Relaxed crystal structures

KTa2W2N5 (P-6m2), relaxed in r2SCAN:
{"group": "P-6m2", "cell": {"a": 2.926, "c": 15.14}, "sites": [["K", "1a", 0, 0, 0], ["N", "2h", "1/3", "2/3", 0.1362], ["W", "2i", "2/3", "1/3", 0.2154], ["N", "2h", "1/3", "2/3", 0.3092], ["Ta", "2i", "2/3", "1/3", 0.4044], ["N", "1d", "1/3", "2/3", 0.5]]}

KTa2W2N5 (P-6m2), relaxed in PBEsol:
{"group": "P-6m2", "cell": {"a": 2.915, "c": 15.042}, "sites": [["K", "1a", 0, 0, 0], ["N", "2h", "1/3", "2/3", 0.1353], ["W", "2i", "2/3", "1/3", 0.2149], ["N", "2h", "1/3", "2/3", 0.3089], ["Ta", "2i", "2/3", "1/3", 0.4042], ["N", "1d", "1/3", "2/3", 0.5]]}

RbTa2W2N5 (P-6m2), relaxed in r2SCAN:
{"group": "P-6m2", "cell": {"a": 2.941, "c": 15.411}, "sites": [["Rb", "1a", 0, 0, 0], ["N", "2h", "1/3", "2/3", 0.1434], ["W", "2i", "2/3", "1/3", 0.2208], ["N", "2h", "1/3", "2/3", 0.313], ["Ta", "2i", "2/3", "1/3", 0.4062], ["N", "1d", "1/3", "2/3", 0.5]]}

RbHf2W3N6 (P-6m2), relaxed in r2SCAN:
{"group": "P-6m2", "cell": {"a": 2.961, "c": 18.25}, "sites": [["Rb", "1a", 0, 0, 0], ["N", "2h", "1/3", "2/3", 0.1211], ["W", "2i", "2/3", "1/3", 0.1862], ["N", "2h", "1/3", "2/3", 0.2592], ["Hf", "2g", 0, 0, 0.343], ["N", "2i", "2/3", "1/3", 0.4292], ["W", "1d", "1/3", "2/3", 0.5]]}

RbTi2W3N6 (P-6m2), relaxed in r2SCAN:
{"group": "P-6m2", "cell": {"a": 2.941, "c": 17.416}, "sites": [["Rb", "1a", 0, 0, 0], ["N", "2h", "1/3", "2/3", 0.1268], ["W", "2i", "2/3", "1/3", 0.1955], ["N", "2h", "1/3", "2/3", 0.2728], ["Ti", "2g", 0, 0, 0.3488], ["N", "2i", "2/3", "1/3", 0.4234], ["W", "1d", "1/3", "2/3", 0.5]]}

CsW9N12 (P-62m), relaxed in r2SCAN:
{"group": "P-62m", "cell": {"a": 4.999, "c": 13.27}, "sites": [["Cs", "1a", 0, 0, 0], ["N", "6i", 0.3334, 0, 0.1977], ["W", "6i", 0.6665, 0, 0.2837], ["N", "6i", 0.3332, 0, 0.3963], ["W", "3g", 0.6667, 0, 0.5]]}

KTaW6Si6N18 (C2/m), relaxed in r2SCAN:
{"group": "C2/m", "cell": {"a": 5.002, "b": 8.663, "c": 17.292, "beta": 95.51}, "sites": [["Ta", "2a", 0, 0, 0], ["K", "2d", 0, 0.5, 0.5], ["N", "4i", 0.7006, 0, 0.0767], ["N", "8j", 0.6878, 0.3376, 0.0767], ["W", "4i", 0.3863, 0, 0.1497], ["W", "8j", 0.3813, 0.3317, 0.1496], ["N", "4i", 0.7435, 0, 0.2237], ["N", "8j", 0.7396, 0.3343, 0.2237], ["Si", "4i", 0.7749, 0, 0.3219], ["Si", "8j", 0.7727, 0.333, 0.3219], ["N", "4i", 0.1194, 0, 0.3563], ["N", "8j", 0.1175, 0.3339, 0.3558]]}

KW7Si6N18 (C2/m), relaxed in r2SCAN:
{"group": "C2/m", "cell": {"a": 5.002, "b": 8.664, "c": 17.252, "beta": 95.47}, "sites": [["W", "2a", 0, 0, 0], ["K", "2d", 0, 0.5, 0.5], ["N", "4i", 0.6982, 0, 0.0737], ["N", "8j", 0.6872, 0.3371, 0.0737], ["W", "4i", 0.3854, 0, 0.1466], ["W", "8j", 0.3795, 0.3314, 0.1465], ["N", "4i", 0.7419, 0, 0.2211], ["N", "8j", 0.738, 0.3343, 0.2211], ["Si", "4i", 0.7732, 0, 0.3196], ["Si", "8j", 0.771, 0.333, 0.3197], ["N", "4i", 0.1175, 0, 0.354], ["N", "8j", 0.1156, 0.3339, 0.3534]]}

KSc2W6Si6N18 (C2/m), relaxed in r2SCAN:
{"group": "C2/m", "cell": {"a": 5.033, "b": 8.717, "c": 18.662, "beta": 94.47}, "sites": [["Sc", "4g", 0, 0.3333, 0], ["K", "2d", 0, 0.5, 0.5], ["N", "4i", 0.6837, 0, 0.0757], ["N", "8j", 0.691, 0.3309, 0.0757], ["W", "4i", 0.3722, 0, 0.144], ["W", "8j", 0.3764, 0.3347, 0.1439], ["N", "4i", 0.7261, 0, 0.2116], ["N", "8j", 0.7288, 0.3321, 0.2116], ["Si", "4i", 0.7548, 0, 0.3039], ["Si", "8j", 0.7545, 0.3329, 0.304], ["N", "4i", 0.0967, 0, 0.3318], ["N", "8j", 0.0958, 0.3338, 0.3324]]}

CsSc2W6Si6N18 (C2/m), relaxed in r2SCAN:
{"group": "C2/m", "cell": {"a": 5.035, "b": 8.721, "c": 18.891, "beta": 95.08}, "sites": [["Sc", "4g", 0, 0.3333, 0], ["Cs", "2d", 0, 0.5, 0.5], ["N", "4i", 0.6868, 0, 0.0749], ["N", "8j", 0.694, 0.3309, 0.0749], ["W", "4i", 0.3779, 0, 0.1423], ["W", "8j", 0.3821, 0.3347, 0.1423], ["N", "4i", 0.7344, 0, 0.2093], ["N", "8j", 0.7372, 0.3322, 0.2093], ["Si", "4i", 0.7666, 0, 0.3004], ["Si", "8j", 0.7665, 0.3329, 0.3004], ["N", "4i", 0.1099, 0, 0.3284], ["N", "8j", 0.109, 0.3337, 0.3289]]}

CsSc2W6Si6N18 (Amm2), relaxed in r2SCAN:
{"group": "Amm2", "cell": {"a": 37.671, "b": 8.725, "c": 5.037}, "sites": [["W", "2a", 0, 0, 0.6667], ["W", "4d", 0, 0.3361, 0.6584], ["N", "4c", 0.034, 0, 0.3342], ["N", "8f", 0.034, 0.3302, 0.3247], ["Sc", "8f", 0.0707, 0.3333, -0.0055], ["N", "4c", 0.1086, 0, 0.6562], ["N", "8f", 0.1086, 0.3308, 0.6637], ["W", "4c", 0.1423, 0, 0.3253], ["W", "8f", 0.1423, 0.3346, 0.3292], ["N", "4c", 0.1757, 0, 0.6596], ["N", "8f", 0.1757, 0.3323, 0.662], ["Si", "4c", 0.2212, 0, 0.6613], ["Si", "8f", 0.2212, 0.3329, 0.6611], ["N", "4c", 0.2352, 0, -0.0047], ["N", "8f", 0.2354, 0.3337, -0.0058], ["Cs", "4c", 0.3209, 0, 0.3267], ["N", "4c", 0.4073, 0, 0.6529], ["N", "8f", 0.4073, 0.3337, 0.6541], ["Si", "4c", 0.4212, 0, -0.0134], ["Si", "8f", 0.4212, 0.3331, -0.0127], ["N", "4c", 0.4669, 0, -0.0132], ["N", "8f", 0.4669, 0.3332, -0.0128], ["W", "2b", 0.5, 0, 0.3204], ["W", "4e", 0.5, 0.3333, 0.3204]]}
